Relaxed structures from a DFT study of a C dangling bond (backed by three Si) near the interface of Al2O3 on 4H-SiC(0001)

They can include metastable forms and reference structures, such as a clean host or a free molecule. Learned potentials proposed many of the starting structures, and made any amorphous part.

A reaction's end (Al50C75H5O81Si75, charge +1), relaxed in r2SCAN:
286
Lattice="11.0974 0 0 -0.4268 11.0892 0 0.2194 0.2714 24.2736" pbc="T T T"
C 8.166 0.778 0.123
C 10.333 3.041 0.246
C 7.298 3.726 0.235
C 4.268 4.416 0.166
C 6.47 6.642 0.215
C 0.422 8.187 0.205
C 5.573 9.612 0.176
C 0.045 0.073 0.302
C 5.163 1.498 0.315
C 3.419 7.497 0.266
C 8.664 8.896 0.264
C 2.574 10.456 0.279
C 2.197 2.314 0.385
C 1.291 5.217 0.372
C 9.451 5.962 0.412
Si 6.471 0.246 0.809
Si 8.597 2.49 0.806
Si 4.723 6.173 0.763
Si 6.877 8.389 0.794
Si 0.458 1.802 0.929
Si 5.583 3.248 0.861
Si 7.705 5.444 0.908
Si 1.697 7.002 0.863
Si 3.911 9.19 0.899
Si 0.863 9.878 0.887
Si 8.989 10.664 0.866
Si 3.48 1.049 0.982
Si 2.632 4.033 1.009
Si 9.903 7.695 1.005
Si 10.707 4.724 1.05
C 6.46 0.282 2.725
C 8.593 2.506 2.728
C 4.727 6.21 2.7
C 6.896 8.424 2.712
C 3.462 1.044 2.825
C 0.484 1.786 2.802
C 5.591 3.254 2.755
C 2.61 4.009 2.849
C 7.728 5.459 2.783
C 1.742 6.952 2.768
C 9.873 7.693 2.848
C 3.88 9.189 2.772
C 0.904 9.91 2.776
C 9.013 10.653 2.759
C 10.71 4.727 2.876
Si 1.751 0.539 3.432
Si 9.859 1.286 3.409
Si 6.883 2.012 3.372
Si 3.902 2.772 3.444
Si 8.99 4.221 3.436
Si 6.009 4.983 3.391
Si 3.039 5.746 3.418
Si 8.15 7.193 3.414
Si 5.176 7.934 3.361
Si 2.178 8.677 3.414
Si 10.292 9.429 3.428
Si 7.306 10.148 3.384
Si 4.335 10.895 3.416
Si 0.903 3.498 3.471
Si 0.054 6.465 3.466
C 1.755 0.543 5.314
C 9.863 1.29 5.302
C 6.877 2.019 5.277
C 3.896 2.766 5.321
C 0.906 3.5 5.339
C 9.001 4.235 5.318
C 6.016 4.986 5.286
C 3.039 5.732 5.309
C 0.053 6.46 5.337
C 8.152 7.199 5.301
C 5.171 7.937 5.269
C 2.183 8.675 5.304
C 10.293 9.428 5.31
C 7.304 10.15 5.281
C 4.321 10.895 5.3
Si 6.454 0.293 5.92
Si 3.466 1.036 5.935
Si 0.475 1.772 5.946
Si 8.574 2.512 5.935
Si 5.608 3.26 5.925
Si 2.616 4.002 5.945
Si 7.723 5.476 5.931
Si 4.747 6.221 5.929
Si 9.861 7.699 5.936
Si 6.872 8.431 5.925
Si 3.894 9.168 5.927
Si 0.905 9.906 5.941
Si 9.006 10.653 5.928
Si 10.714 4.732 5.954
Si 1.76 6.954 5.951
C 6.445 0.292 7.803
C 3.465 1.04 7.814
C 0.48 1.772 7.825
C 8.572 2.515 7.821
C 5.611 3.266 7.81
C 2.616 3.999 7.826
C 10.716 4.732 7.832
C 7.734 5.483 7.81
C 4.748 6.22 7.817
C 1.759 6.946 7.832
C 9.864 7.703 7.811
C 6.87 8.432 7.812
C 3.889 9.171 7.82
C 0.909 9.9 7.821
C 9.006 10.655 7.81
Si 8.14 0.785 8.446
Si 5.177 1.536 8.432
Si 10.283 2.998 8.447
Si 4.328 4.493 8.446
Si 8.576 8.928 8.448
Si 10.723 11.129 8.443
Si 2.192 2.272 8.454
Si 7.312 3.774 8.462
Si 1.33 5.221 8.465
Si 9.438 5.983 8.453
Si 6.459 6.705 8.464
Si 3.466 7.446 8.461
Si 0.474 8.174 8.459
Si 5.595 9.659 8.466
Si 2.611 10.409 8.459
C 8.118 0.781 10.341
C 5.177 1.55 10.303
C 10.271 2.987 10.329
C 4.328 4.487 10.339
C 9.456 6 10.324
C 8.571 8.937 10.325
C 10.726 11.116 10.324
C 2.198 2.279 10.362
C 7.323 3.797 10.376
C 1.329 5.204 10.368
C 6.466 6.7 10.352
C 3.456 7.441 10.359
C 0.483 8.163 10.354
C 5.584 9.653 10.373
C 2.61 10.422 10.363
Si 0.475 1.761 10.911
Si 8.553 2.502 10.904
Si 5.622 3.267 10.926
Si 8.996 10.656 10.915
Si 6.404 0.293 10.987
Si 3.489 1.065 10.964
Si 2.624 4.002 10.951
Si 10.692 4.729 10.952
Si 7.787 5.539 11.044
Si 4.762 6.217 10.956
Si 1.751 6.918 10.971
Si 9.857 7.722 10.969
Si 6.872 8.421 11.006
Si 3.876 9.163 10.966
Si 0.906 9.884 10.957
H 0.507 1.712 12.387
H 4.726 6.188 12.448
O 10.592 4.682 12.537
O 6.18 0.345 12.619
O 3.632 1.156 12.644
O 8.43 2.447 12.567
O 5.61 3.202 12.598
O 2.773 4.021 12.633
O 1.835 6.871 12.637
O 9.747 7.902 12.624
O 6.906 8.285 12.606
O 3.746 9.255 12.622
O 0.887 9.695 12.606
O 9.076 10.743 12.55
O 8.014 5.697 12.68
Al 4.245 10.834 13.476
Al 4.015 2.918 13.561
Al 8.118 7.44 13.561
Al 9.566 1.068 13.748
Al 9.348 4.138 13.657
Al 2.013 8.497 13.673
Al 10.168 9.453 13.689
Al 6.904 2.374 13.754
Al 2.556 5.447 13.917
O 10.322 2.647 14.133
O 10.488 11.144 14.413
O 7.966 1.042 14.611
O 5.147 1.973 14.638
O 7.734 3.782 14.598
O 8.694 8.932 14.613
O 2.716 10.163 14.609
O 3.938 4.419 14.722
O 2.879 7.108 14.73
O 0.471 8.762 14.774
O 2.044 1.716 14.875
Al 1.106 11.09 14.857
Al 0.708 2.833 15.037
O 1.27 4.579 14.955
O 9.756 5.253 15.062
O 7.618 6.842 15.248
O 5.144 10.491 15.15
Al 7.928 5.153 15.725
Al 6.691 11.192 15.777
Al 0.142 5.518 15.964
Al 3.819 9.636 16.073
Al 4.745 1.383 16.234
Al 8.147 8.404 16.211
Al 4.444 4.417 16.404
Al 2.849 7.182 16.485
O 10.958 2.41 16.622
O 0.982 6.905 16.645
Al 0.38 8.634 16.59
O 0.601 10.703 16.608
O 6.232 4.407 16.759
O 4.539 8.019 16.822
O 6.398 1.386 16.899
O 2.317 8.9 16.866
O 7.36 10.022 16.905
O 3.463 11.146 17.043
O 4.066 2.793 17.12
O 9.706 8.5 17.133
O 8.858 5.064 17.327
O 3.26 5.555 17.265
Al 0.232 0.959 17.532
O 0.327 4.723 17.63
Al 6.85 2.959 17.669
Al 10.026 3.579 17.728
O 7.302 7.455 17.734
Al 1.912 10.464 17.864
O 8.526 2.615 18.062
Al 5.632 7.783 18.199
Al 8.664 6.491 18.342
O 1.824 1.143 18.388
Al 1.869 5.193 18.386
Al 3.288 2.132 18.549
O 9.672 11.222 18.538
O 0.579 9.105 18.613
Al 7.099 10.321 18.682
Al 9.89 9.157 18.933
O 5.532 9.485 18.892
O 10.611 2.629 19.223
O 2.389 3.581 19.175
Al 9.143 1.466 19.383
O 6.198 3.469 19.362
O 9.83 7.309 19.379
O 2.672 10.04 19.376
O 4.597 1.202 19.468
O 5.4 6.453 19.518
O 7.36 0.822 19.556
O 8.187 9.336 19.616
O 1.666 6.445 19.675
Al 4.297 10.479 19.668
O 8.224 5.501 19.806
Al 1.777 8.435 19.817
Al 6.532 5.122 19.934
Al 1.03 2.807 20.038
Al 5.918 2.039 20.427
O 3.391 8.134 20.566
Al 9.472 6.405 20.859
O 1.506 1.37 21.035
Al 4.426 6.891 21.036
O 10.211 9.724 20.969
O 9.605 1.184 21.201
O 0.681 4.146 21.156
Al 1.498 5.812 21.403
Al 8.519 9.211 21.406
O 4.512 10.334 21.433
Al 11.146 0.287 21.496
O 1.372 9.059 21.516
O 4.403 2.559 21.615
O 3.413 5.473 21.584
O 11.008 6.842 21.737
O 8.29 7.404 21.715
O 7.176 2.313 21.798
O 6.475 5.145 21.778
O 5.727 7.883 21.838
Al 3.028 9.329 22.024
O 7.263 10.361 21.97
Al 2.969 1.437 22.124
O 9.267 4.684 22.202
Al 8.259 0.93 22.389
Al -0.005 8.548 22.531
Al 5.745 9.601 22.486
Al 7.507 3.882 22.575
Al 3.898 4.064 22.611
Al 6.875 6.801 22.564
Al 11.068 3.997 22.77
H 9.243 5.212 23.044
O 2.74 10.954 23.026
O 3.522 8.038 23.11
O 9.364 9.154 23.123
O 0.379 0.405 23.151
O 2.534 2.817 23.167
O 1.258 5.232 23.203
H 5.351 1.762 23.495
H 9.844 6.45 23.626

A reaction's end (Al50C75H5O81Si75, charge +1), relaxed in r2SCAN:
286
Lattice="11.0974 0 0 -0.4268 11.0892 0 0.2194 0.2714 24.2736" pbc="T T T"
C 8.173 0.778 0.127
C 10.316 3.071 0.202
C 7.309 3.74 0.205
C 4.28 4.437 0.171
C 6.488 6.659 0.217
C 0.421 8.207 0.204
C 5.579 9.618 0.194
C 0.041 0.038 0.284
C 5.171 1.509 0.313
C 3.417 7.514 0.284
C 2.581 10.473 0.294
C 2.213 2.333 0.361
C 1.282 5.232 0.37
C 9.456 5.981 0.436
C 8.64 8.89 0.417
Si 6.476 0.258 0.817
Si 0.455 1.818 0.832
Si 8.597 2.511 0.791
Si 5.602 3.263 0.843
Si 4.728 6.185 0.771
Si 7.726 5.438 0.906
Si 1.693 7.009 0.871
Si 6.845 8.391 0.868
Si 3.91 9.202 0.915
Si 0.875 9.884 0.908
Si 8.991 10.685 0.897
Si 3.487 1.068 0.985
Si 2.631 4.05 0.995
Si 10.702 4.728 1.056
Si 9.935 7.682 1.053
C 6.46 0.285 2.731
C 0.48 1.773 2.742
C 8.593 2.509 2.72
C 5.597 3.259 2.747
C 4.727 6.215 2.707
C 3.466 1.049 2.825
C 2.61 4.012 2.838
C 7.726 5.46 2.788
C 1.741 6.955 2.777
C 6.88 8.42 2.756
C 3.88 9.194 2.786
C 0.907 9.909 2.788
C 9.005 10.646 2.777
C 10.712 4.723 2.882
C 9.883 7.685 2.882
Si 1.749 0.545 3.418
Si 9.861 1.289 3.396
Si 6.884 2.018 3.37
Si 3.906 2.779 3.436
Si 0.903 3.487 3.449
Si 8.989 4.22 3.436
Si 6.01 4.984 3.393
Si 3.038 5.744 3.418
Si 8.15 7.186 3.431
Si 5.164 7.933 3.386
Si 2.179 8.677 3.425
Si 10.294 9.427 3.442
Si 7.298 10.15 3.403
Si 4.334 10.901 3.422
Si 0.062 6.455 3.483
C 1.753 0.545 5.304
C 9.866 1.29 5.293
C 6.878 2.019 5.276
C 3.898 2.767 5.315
C 0.907 3.491 5.326
C 9.001 4.234 5.319
C 6.015 4.986 5.289
C 3.039 5.729 5.309
C 0.056 6.455 5.349
C 8.152 7.198 5.313
C 5.166 7.935 5.286
C 2.182 8.674 5.312
C 10.293 9.427 5.319
C 7.302 10.151 5.293
C 4.32 10.896 5.305
Si 6.453 0.296 5.925
Si 3.464 1.039 5.931
Si 0.476 1.771 5.941
Si 8.576 2.511 5.932
Si 5.608 3.26 5.924
Si 2.615 3.998 5.939
Si 7.723 5.473 5.934
Si 4.745 6.216 5.935
Si 9.863 7.696 5.942
Si 6.87 8.429 5.934
Si 3.892 9.169 5.935
Si 0.906 9.908 5.941
Si 9.007 10.655 5.93
Si 10.716 4.725 5.951
Si 1.763 6.951 5.956
C 6.445 0.291 7.806
C 3.464 1.039 7.811
C 0.48 1.77 7.821
C 8.572 2.512 7.819
C 5.611 3.263 7.809
C 2.615 3.996 7.823
C 10.718 4.726 7.829
C 7.735 5.48 7.812
C 4.748 6.217 7.821
C 1.761 6.944 7.835
C 9.865 7.7 7.814
C 6.87 8.43 7.817
C 3.889 9.17 7.825
C 0.91 9.9 7.821
C 9.006 10.655 7.81
Si 8.14 0.784 8.446
Si 5.176 1.535 8.431
Si 10.284 2.995 8.444
Si 4.327 4.49 8.446
Si 8.577 8.927 8.448
Si 10.723 11.128 8.441
Si 2.192 2.27 8.451
Si 7.312 3.771 8.461
Si 1.331 5.217 8.464
Si 9.44 5.979 8.451
Si 6.459 6.702 8.466
Si 3.467 7.444 8.463
Si 0.476 8.172 8.457
Si 5.596 9.658 8.468
Si 2.611 10.409 8.458
C 8.119 0.779 10.341
C 5.176 1.548 10.302
C 10.273 2.984 10.324
C 4.327 4.484 10.341
C 9.458 5.995 10.321
C 0.485 8.16 10.35
C 8.572 8.934 10.324
C 10.727 11.115 10.322
C 2.198 2.276 10.361
C 7.322 3.792 10.375
C 1.33 5.201 10.366
C 6.466 6.697 10.352
C 3.457 7.437 10.359
C 5.584 9.651 10.373
C 2.611 10.42 10.361
Si 0.475 1.758 10.909
Si 8.556 2.501 10.901
Si 5.621 3.263 10.927
Si 10.694 4.724 10.949
Si 8.997 10.653 10.912
Si 6.405 0.292 10.983
Si 3.488 1.063 10.962
Si 2.624 3.999 10.952
Si 7.789 5.534 11.04
Si 4.763 6.213 10.957
Si 1.752 6.914 10.968
Si 9.859 7.718 10.962
Si 6.873 8.418 11.005
Si 3.876 9.159 10.962
Si 0.906 9.882 10.951
H 0.502 1.71 12.385
H 4.726 6.184 12.449
O 10.597 4.67 12.534
O 9.079 10.739 12.547
O 6.181 0.346 12.616
O 3.632 1.151 12.642
O 8.441 2.451 12.564
O 5.608 3.195 12.6
O 2.773 4.015 12.634
O 1.835 6.867 12.634
O 9.752 7.894 12.616
O 6.908 8.281 12.604
O 3.745 9.246 12.617
O 0.886 9.692 12.598
O 8.017 5.691 12.675
Al 8.124 7.43 13.549
Al 4.245 10.826 13.467
Al 4.01 2.905 13.566
Al 9.574 1.063 13.745
Al 6.906 2.372 13.746
Al 9.354 4.125 13.654
Al 2.015 8.491 13.662
Al 10.174 9.447 13.677
Al 2.557 5.437 13.919
O 10.326 2.639 14.145
O 10.495 11.137 14.406
O 7.967 1.041 14.595
O 5.147 1.961 14.644
O 7.737 3.774 14.593
O 8.7 8.921 14.6
O 2.711 10.158 14.595
O 3.935 4.406 14.729
O 2.883 7.098 14.726
O 0.472 8.748 14.755
Al 1.111 11.094 14.85
O 2.054 1.717 14.871
Al 0.714 2.828 15.046
O 1.27 4.573 14.959
O 9.76 5.246 15.055
O 5.15 10.455 15.117
O 7.622 6.83 15.233
Al 7.939 5.143 15.716
Al 6.679 11.181 15.737
Al 0.14 5.51 15.968
Al 3.82 9.622 16.047
Al 4.741 1.392 16.246
Al 8.146 8.387 16.189
Al 4.441 4.407 16.412
Al 2.845 7.169 16.481
O 10.98 2.4 16.637
O 0.98 6.899 16.635
Al 0.393 8.627 16.558
O 0.607 10.698 16.602
O 6.231 4.392 16.756
O 4.532 8.015 16.813
O 2.31 8.892 16.841
O 6.403 1.368 16.896
O 7.362 10.018 16.86
O 3.477 11.131 17.015
O 4.055 2.788 17.14
O 9.718 8.481 17.103
O 8.864 5.045 17.318
O 3.255 5.545 17.271
Al 0.255 0.951 17.554
O 0.332 4.721 17.636
Al 6.862 2.95 17.667
Al 10.04 3.569 17.739
O 7.295 7.449 17.704
Al 1.935 10.456 17.839
O 8.538 2.605 18.069
Al 5.63 7.785 18.181
Al 8.622 6.455 18.346
O 1.851 1.104 18.404
Al 1.869 5.184 18.404
Al 3.281 2.133 18.58
O 0.573 9.094 18.625
Al 7.087 10.358 18.61
O 9.692 11.222 18.555
Al 9.891 9.069 18.865
O 5.547 9.487 18.884
O 10.626 2.63 19.243
O 2.372 3.567 19.213
O 6.176 3.454 19.342
O 2.719 9.988 19.32
Al 9.162 1.465 19.393
O 9.793 7.258 19.393
O 4.601 1.192 19.483
O 5.357 6.464 19.499
O 8.185 9.332 19.498
O 7.373 0.814 19.553
O 1.685 6.455 19.675
Al 4.314 10.477 19.67
O 8.126 5.519 19.773
Al 1.783 8.442 19.813
Al 6.465 5.109 19.923
Al 1.005 2.848 20.123
Al 5.941 2.047 20.44
O 3.354 8.134 20.63
Al 9.449 6.295 20.898
Al 4.411 6.892 21.025
O 1.486 1.383 21.113
O 10.139 9.646 21.064
O 9.628 1.149 21.2
O 0.663 4.211 21.177
Al 8.422 9.196 21.228
Al 1.506 5.835 21.421
O 4.517 10.338 21.443
O 1.371 9.2 21.473
Al 10.73 11.328 21.478
O 4.45 2.571 21.597
O 3.422 5.479 21.594
O 11.02 6.909 21.724
O 8.252 7.407 21.688
O 7.228 2.336 21.786
O 6.431 5.133 21.77
O 5.714 7.879 21.836
O 9.248 4.73 22.017
Al 3.025 9.358 22.041
O 7.277 10.339 21.962
Al 3.028 1.462 22.118
Al 8.274 0.937 22.386
Al 7.665 3.956 22.514
Al 0.044 8.615 22.5
Al 5.743 9.592 22.506
Al 3.958 4.081 22.61
Al 6.825 6.755 22.558
Al 10.842 4.224 22.729
O 2.727 10.984 23.041
H 8.864 7.984 23.069
O 3.513 8.074 23.134
O 2.622 2.836 23.161
O 1.215 5.283 23.211
O 9.197 8.895 23.239
O 10.86 11.05 23.151
H 5.373 1.769 23.492
H 9.776 6.276 23.623

A reaction's end (Al50C75H5O81Si75, charge +1), relaxed in r2SCAN:
286
Lattice="11.0974 0 0 -0.4268 11.0892 0 0.2194 0.2714 24.2736" pbc="T T T"
C 8.168 0.778 0.122
C 10.334 3.041 0.246
C 7.299 3.726 0.234
C 4.27 4.417 0.165
C 6.471 6.643 0.214
C 0.423 8.187 0.204
C 5.574 9.612 0.175
C 0.046 0.073 0.301
C 5.164 1.498 0.314
C 3.421 7.498 0.265
C 8.665 8.896 0.264
C 2.576 10.457 0.278
C 2.198 2.314 0.384
C 1.292 5.218 0.372
C 9.452 5.962 0.411
Si 6.473 0.246 0.808
Si 8.598 2.49 0.806
Si 4.724 6.173 0.762
Si 6.878 8.389 0.794
Si 0.459 1.802 0.928
Si 5.584 3.248 0.86
Si 7.706 5.445 0.908
Si 1.698 7.002 0.863
Si 3.912 9.19 0.899
Si 0.864 9.878 0.886
Si 8.99 10.664 0.865
Si 3.482 1.049 0.981
Si 2.633 4.033 1.008
Si 10.708 4.724 1.05
Si 9.905 7.695 1.005
C 6.461 0.282 2.724
C 8.595 2.506 2.727
C 4.728 6.21 2.699
C 6.898 8.424 2.711
C 3.464 1.044 2.824
C 0.486 1.786 2.801
C 5.592 3.254 2.755
C 2.611 4.01 2.848
C 7.729 5.46 2.782
C 1.743 6.952 2.768
C 9.874 7.693 2.847
C 3.882 9.189 2.771
C 0.906 9.91 2.776
C 9.015 10.653 2.759
C 10.712 4.728 2.875
Si 1.753 0.539 3.431
Si 9.861 1.286 3.409
Si 6.884 2.012 3.372
Si 3.904 2.773 3.443
Si 8.991 4.221 3.435
Si 6.01 4.983 3.391
Si 3.04 5.746 3.418
Si 8.152 7.194 3.414
Si 5.177 7.934 3.36
Si 2.18 8.677 3.413
Si 10.293 9.429 3.427
Si 7.308 10.148 3.383
Si 4.336 10.895 3.415
Si 0.905 3.498 3.47
Si 0.056 6.465 3.465
C 1.756 0.543 5.313
C 9.864 1.29 5.301
C 6.878 2.019 5.276
C 3.897 2.766 5.32
C 0.907 3.5 5.339
C 9.003 4.235 5.317
C 6.017 4.987 5.285
C 3.041 5.732 5.308
C 0.054 6.46 5.337
C 8.153 7.2 5.301
C 5.173 7.937 5.269
C 2.184 8.676 5.304
C 10.295 9.428 5.309
C 7.305 10.15 5.28
C 4.322 10.895 5.3
Si 6.456 0.293 5.919
Si 3.467 1.036 5.934
Si 0.476 1.773 5.945
Si 8.576 2.512 5.935
Si 5.609 3.26 5.925
Si 2.617 4.003 5.945
Si 7.725 5.476 5.93
Si 4.748 6.221 5.928
Si 9.863 7.7 5.936
Si 6.873 8.431 5.925
Si 3.895 9.168 5.926
Si 0.906 9.906 5.94
Si 9.007 10.653 5.928
Si 10.716 4.732 5.953
Si 1.762 6.954 5.95
C 6.447 0.292 7.803
C 3.466 1.04 7.813
C 0.481 1.772 7.825
C 8.573 2.515 7.82
C 5.613 3.266 7.809
C 2.617 3.999 7.826
C 10.717 4.732 7.831
C 7.736 5.483 7.81
C 4.75 6.221 7.816
C 1.761 6.947 7.832
C 9.865 7.703 7.81
C 6.871 8.432 7.812
C 3.89 9.171 7.82
C 0.91 9.9 7.821
C 9.007 10.655 7.809
Si 8.141 0.786 8.446
Si 5.179 1.537 8.431
Si 10.285 2.999 8.446
Si 4.329 4.493 8.446
Si 8.577 8.928 8.447
Si 10.724 11.129 8.442
Si 2.194 2.272 8.453
Si 7.314 3.775 8.461
Si 1.331 5.221 8.465
Si 9.44 5.983 8.453
Si 6.46 6.705 8.464
Si 3.467 7.446 8.461
Si 0.475 8.174 8.459
Si 5.597 9.659 8.466
Si 2.612 10.409 8.458
C 8.12 0.781 10.341
C 5.178 1.551 10.302
C 10.273 2.987 10.328
C 4.329 4.487 10.339
C 9.457 6 10.323
C 8.573 8.937 10.325
C 10.728 11.116 10.324
C 2.2 2.279 10.362
C 7.324 3.797 10.376
C 1.33 5.205 10.367
C 6.467 6.701 10.351
C 3.457 7.441 10.359
C 0.484 8.163 10.353
C 5.585 9.653 10.373
C 2.611 10.422 10.363
Si 0.477 1.761 10.911
Si 8.555 2.503 10.904
Si 5.623 3.267 10.926
Si 8.997 10.656 10.915
Si 6.406 0.294 10.986
Si 3.49 1.065 10.963
Si 2.626 4.002 10.951
Si 10.693 4.729 10.951
Si 7.788 5.539 11.044
Si 4.764 6.217 10.956
Si 1.753 6.918 10.971
Si 9.858 7.722 10.969
Si 6.873 8.422 11.006
Si 3.877 9.163 10.966
Si 0.907 9.884 10.957
H 0.508 1.712 12.386
H 4.727 6.188 12.448
O 10.593 4.682 12.537
O 9.078 10.742 12.55
O 6.182 0.346 12.619
O 3.633 1.156 12.643
O 8.432 2.447 12.566
O 5.611 3.202 12.598
O 2.774 4.02 12.632
O 1.837 6.871 12.637
O 9.749 7.902 12.624
O 6.907 8.286 12.605
O 3.748 9.255 12.622
O 0.888 9.695 12.605
O 8.014 5.697 12.68
Al 4.247 10.834 13.476
Al 4.015 2.917 13.561
Al 8.119 7.44 13.56
Al 9.568 1.067 13.748
Al 9.349 4.136 13.657
Al 2.014 8.497 13.673
Al 10.17 9.452 13.689
Al 6.905 2.373 13.753
Al 2.558 5.446 13.916
O 10.323 2.646 14.133
O 10.49 11.143 14.412
O 7.967 1.041 14.61
O 5.148 1.971 14.637
O 7.735 3.781 14.598
O 8.695 8.932 14.613
O 2.717 10.163 14.608
O 3.939 4.418 14.722
O 2.881 7.108 14.73
O 0.473 8.761 14.773
O 2.046 1.716 14.874
Al 1.108 11.091 14.856
Al 0.71 2.833 15.037
O 1.271 4.579 14.955
O 9.757 5.251 15.062
O 5.146 10.488 15.148
O 7.62 6.842 15.248
Al 7.93 5.152 15.725
Al 6.692 11.191 15.777
Al 0.143 5.518 15.964
Al 3.821 9.635 16.071
Al 4.746 1.384 16.235
Al 8.149 8.404 16.21
Al 4.445 4.417 16.404
Al 2.851 7.181 16.484
O 10.96 2.409 16.621
O 0.983 6.904 16.645
Al 0.381 8.634 16.589
O 0.603 10.703 16.607
O 6.233 4.406 16.758
O 4.54 8.018 16.822
O 6.399 1.386 16.898
O 2.319 8.899 16.865
O 7.362 10.022 16.904
O 3.465 11.145 17.042
O 4.067 2.793 17.12
O 9.708 8.5 17.132
O 8.858 5.063 17.327
O 3.261 5.555 17.265
Al 0.234 0.959 17.532
O 0.327 4.723 17.63
Al 6.852 2.959 17.669
Al 10.027 3.578 17.727
O 7.304 7.454 17.733
Al 1.914 10.463 17.862
O 8.528 2.614 18.061
Al 5.634 7.783 18.199
Al 8.665 6.49 18.342
O 1.827 1.142 18.387
Al 1.87 5.193 18.385
Al 3.289 2.133 18.549
O 9.674 11.222 18.538
O 0.58 9.105 18.613
Al 7.1 10.321 18.681
Al 9.891 9.156 18.932
O 5.534 9.484 18.892
O 10.613 2.628 19.223
O 2.389 3.581 19.175
Al 9.145 1.466 19.382
O 6.2 3.469 19.361
O 9.832 7.308 19.378
O 2.674 10.039 19.375
O 4.598 1.202 19.468
O 5.401 6.453 19.518
O 7.361 0.821 19.556
O 8.189 9.336 19.615
O 1.668 6.445 19.674
Al 4.299 10.479 19.667
O 8.225 5.5 19.806
Al 1.778 8.435 19.816
Al 6.533 5.122 19.934
Al 1.031 2.807 20.038
Al 5.92 2.039 20.427
O 3.392 8.133 20.566
Al 9.473 6.405 20.858
O 1.507 1.37 21.034
Al 4.427 6.891 21.036
O 10.213 9.724 20.969
O 9.607 1.184 21.2
O 0.682 4.146 21.156
Al 1.499 5.813 21.402
Al 8.52 9.211 21.405
O 4.513 10.334 21.432
Al 11.148 0.286 21.495
O 1.373 9.06 21.515
O 4.405 2.558 21.614
O 3.414 5.473 21.583
O 11.01 6.843 21.736
O 8.291 7.404 21.714
O 7.178 2.313 21.798
O 6.476 5.145 21.778
O 5.729 7.883 21.837
Al 3.03 9.329 22.024
O 7.265 10.361 21.97
Al 2.971 1.437 22.123
O 9.268 4.686 22.202
Al 8.261 0.93 22.388
Al -0.004 8.549 22.529
Al 5.746 9.601 22.485
Al 7.508 3.882 22.575
Al 3.9 4.063 22.61
Al 6.877 6.801 22.563
Al 11.069 3.999 22.77
H 9.244 5.212 23.045
O 2.742 10.954 23.025
O 3.524 8.038 23.109
O 9.365 9.155 23.122
O 0.38 0.406 23.15
O 2.535 2.817 23.166
O 1.259 5.233 23.202
H 5.352 1.762 23.494
H 9.846 6.452 23.625
